Relaxed structures: I41/amd TbVO4(110) on P21/c Ba2TiO4(010)

2 cells of TbVO4(110) on 1 of Ba2TiO4(010), with [1-1-1] along [100]; the film is strained by +2.7% and −1.9% in the plane and −0.9% along its normal. The learned potential PET-MAD placed the film on the substrate, for up to three pairs of terminations. DFT then relaxed up to 6 Å on each side of the interface, with the rest of the substrate held and the rest of the film rigid, and the same atoms of each slab alone.

The interface (20 Ba, 104 O, 16 Tb, 10 Ti and 16 V atoms), relaxed in r2SCAN+rVV10:
166
Lattice="6.0955 0 0 -0.6258 10.4784 0 0 0 53.76" pbc="T T F"
O 0.385 10.224 7.13
Ba 1.242 2.204 7.205
Ba 1.255 6.391 8.32
O 2.533 4.056 8.383
O 4.889 5.83 8.534
O 5.377 2.823 8.625
Ti 0.965 9.762 8.743
Ti 4.248 4.24 9.049
O 2.451 8.732 8.974
O 2.009 0.936 9.443
Ba 4.633 0.496 9.672
O -0.347 9.038 9.784
Ba 4.061 7.257 10.73
O 4.082 4.382 10.843
O 1.385 5.982 10.769
Ba 1.417 3.168 10.863
Ba 0.886 9.657 12.09
O 5.98 1.44 12.18
O 3.537 9.712 12.227
Ti 1.098 6.106 12.538
O 3.047 1.958 12.645
O -0.314 7.197 12.882
Ti 4.459 0.866 12.99
O 0.792 4.468 13.294
O 2.63 6.692 13.336
Ba 4.205 4.447 13.472
O 0.733 9.768 14.594
Ba 1.254 2.08 14.674
Ba 4.216 8.399 14.681
O 4.737 0.71 14.76
Ba 1.265 6.032 15.882
O 2.839 3.786 16.018
O 4.678 6.011 16.06
Ti 1.011 9.612 16.364
O 5.784 3.281 16.472
O 2.423 8.521 16.709
Ti 4.372 4.373 16.817
O 1.943 0.772 17.121
O -0.521 9.025 17.163
Ba 4.626 0.793 17.299
O 1.376 5.949 18.421
Ba 1.481 3.159 18.5
Ba 3.989 7.319 18.507
O 4.094 4.529 18.587
Ba 0.844 9.686 19.709
O 5.991 1.453 19.845
O 3.527 9.707 19.886
Ti 1.098 6.106 20.191
O 3.047 1.958 20.299
O -0.311 7.2 20.527
Ti 4.464 0.877 20.62
O 0.801 4.478 20.982
O 2.631 6.67 20.984
Ba 4.232 4.423 21.117
Ba 4.16 8.419 22.303
O 0.691 9.741 22.298
O 4.758 0.757 22.376
Ba 1.327 2.026 22.424
O 3.028 3.813 23.527
Ba 1.252 5.758 23.526
O 4.695 6.135 23.799
Ti 0.948 9.506 24.067
O 5.81 3.554 24.185
O 2.184 8.133 24.249
Ti 4.344 4.524 24.535
O 2.135 0.625 24.651
Ba 4.657 1.108 24.824
O 5.378 9.205 24.8
Ba 3.844 7.636 25.991
O 3.72 5.022 26.24
O 4.83 2.669 27.178
O 1.359 8.146 27.241
O 1.093 5.354 27.311
O 4.063 10.415 27.378
Tb 3.141 4.183 28.117
V 1.299 6.729 28.197
V 4.724 1.414 28.255
Tb -0.19 9.416 28.376
O 2.831 6.404 28.981
O 0.11 1.123 29.131
O 3.309 1.905 29.119
O -0.097 7.221 29.135
O 4.734 4.582 29.716
O 1.418 3.761 29.762
O 4.184 8.992 29.825
O 1.419 9.849 29.802
V 0.023 4.163 30.648
Tb 1.71 1.573 30.712
Tb 4.409 6.752 30.686
V 2.792 9.404 30.724
O 5.902 2.772 31.607
O 0.222 5.559 31.604
O 2.544 7.993 31.625
O 3.607 0.306 31.676
O 0.552 0.312 32.285
O 2.863 2.765 32.296
O 3.272 5.548 32.281
O 5.583 8.008 32.287
Tb 4.753 1.541 33.212
V 3.072 4.16 33.235
Tb 1.392 6.78 33.212
V -0.289 9.399 33.235
O 4.457 3.725 34.149
O 1.688 4.595 34.149
O 1.097 8.964 34.149
O 4.423 9.834 34.149
O 3.091 1.105 34.767
O 0.323 1.976 34.76
O -0.27 6.345 34.767
O 3.058 7.215 34.76
V 1.704 1.54 35.678
Tb 0.026 4.161 35.703
V 4.439 6.779 35.678
Tb 2.761 9.4 35.703
O 1.484 0.154 36.635
O 1.923 2.925 36.636
O 4.218 5.393 36.635
O 4.658 8.164 36.636
O 4.533 0.155 37.275
O 4.971 2.925 37.273
O 1.172 5.394 37.275
O 1.61 8.164 37.273
V 4.752 1.541 38.232
Tb 3.073 4.16 38.209
V 1.392 6.78 38.232
Tb -0.288 9.399 38.209
O 0.042 1.105 39.146
O 3.368 1.975 39.146
O 2.777 6.345 39.146
O 0.008 7.214 39.146
O 1.411 3.725 39.764
O 4.739 4.596 39.758
O 4.146 8.964 39.764
O 1.378 9.835 39.758
Tb 1.706 1.541 40.7
V 0.024 4.16 40.675
Tb 4.441 6.78 40.7
V 2.759 9.399 40.675
O 3.588 0.314 41.625
O 5.913 2.763 41.622
O 0.228 5.553 41.625
O 2.553 8.002 41.622
O 0.539 0.31 42.252
O 2.87 2.767 42.255
O 3.274 5.55 42.252
O 5.605 8.006 42.255
Tb 4.754 1.538 43.221
V 3.074 4.159 43.191
Tb 1.394 6.777 43.221
V -0.287 9.398 43.191
O 4.479 3.745 44.082
O 1.671 4.572 44.085
O 1.119 8.984 44.082
O 4.406 9.811 44.085
O 3.155 1.187 44.82
O 0.261 1.889 44.814
O -0.206 6.426 44.82
O 2.996 7.128 44.814
Tb 0.025 4.156 45.53
Tb 2.759 9.395 45.53
V 1.705 1.536 45.763
V 4.44 6.775 45.763
O 1.737 0.094 46.639
O 1.67 2.975 46.642
O 4.472 5.333 46.639
O 4.405 8.214 46.642

The strained slab of I41/amd TbVO4(110) alone (64 O, 16 Tb and 16 V atoms), relaxed in r2SCAN+rVV10:
96
Lattice="6.0955 0 0 -0.6258 10.4784 0 0 0 33.6" pbc="T T F"
O 4.781 0.124 7.099
O 4.737 2.995 7.095
O 1.421 5.363 7.099
O 1.376 8.234 7.095
V 4.761 1.561 7.982
V 1.401 6.8 7.982
Tb 3.082 4.181 8.184
Tb -0.279 9.42 8.184
O 0.11 1.211 8.924
O 3.322 1.913 8.93
O 2.845 6.45 8.924
O -0.039 7.152 8.929
O 1.44 3.765 9.658
O 4.725 4.598 9.654
O 4.175 9.005 9.658
O 1.364 9.837 9.654
Tb 1.714 1.562 10.535
V 0.034 4.181 10.547
Tb 4.449 6.801 10.535
V 2.768 9.421 10.547
O 3.599 0.328 11.494
O 5.921 2.794 11.491
O 0.239 5.567 11.493
O 2.561 8.034 11.491
O 0.554 0.334 12.13
O 2.871 2.789 12.132
O 3.289 5.573 12.13
O 5.606 8.028 12.132
Tb 4.761 1.562 13.058
V 3.08 4.182 13.081
Tb 1.401 6.801 13.058
V -0.28 9.421 13.081
O 4.466 3.747 13.995
O 1.696 4.616 13.995
O 1.105 8.986 13.995
O 4.431 9.855 13.995
O 3.099 1.127 14.613
O 0.332 1.998 14.606
O -0.261 6.366 14.613
O 3.067 7.237 14.606
V 1.712 1.562 15.524
Tb 0.034 4.182 15.549
V 4.447 6.801 15.524
Tb 2.769 9.421 15.549
O 1.492 0.176 16.48
O 1.931 2.947 16.482
O 4.227 5.415 16.48
O 4.666 8.186 16.482
O 4.541 0.177 17.121
O 4.979 2.946 17.119
O 1.181 5.416 17.121
O 1.618 8.186 17.119
V 4.761 1.562 18.078
Tb 3.081 4.182 18.055
V 1.4 6.801 18.078
Tb -0.28 9.421 18.055
O 0.05 1.127 18.992
O 3.377 1.997 18.992
O 2.785 6.366 18.992
O 0.016 7.236 18.992
O 1.419 3.747 19.61
O 4.747 4.617 19.603
O 4.154 8.986 19.61
O 1.386 9.857 19.603
Tb 1.714 1.563 20.546
V 0.032 4.181 20.521
Tb 4.449 6.802 20.546
V 2.767 9.42 20.521
O 3.596 0.336 21.471
O 5.921 2.785 21.468
O 0.236 5.575 21.471
O 2.561 8.024 21.468
O 0.547 0.332 22.098
O 2.878 2.789 22.101
O 3.282 5.571 22.098
O 5.613 8.028 22.101
V 3.082 4.18 23.037
V -0.279 9.42 23.037
Tb 4.763 1.56 23.067
Tb 1.402 6.799 23.067
O 4.488 3.767 23.928
O 1.679 4.593 23.93
O 1.127 9.006 23.928
O 4.414 9.833 23.93
O 3.163 1.209 24.666
O 0.27 1.91 24.66
O -0.198 6.448 24.666
O 3.004 7.149 24.66
Tb 0.033 4.177 25.376
Tb 2.768 9.417 25.376
V 1.713 1.557 25.609
V 4.448 6.796 25.609
O 1.745 0.115 26.485
O 1.678 2.996 26.488
O 4.48 5.354 26.485
O 4.413 8.235 26.488
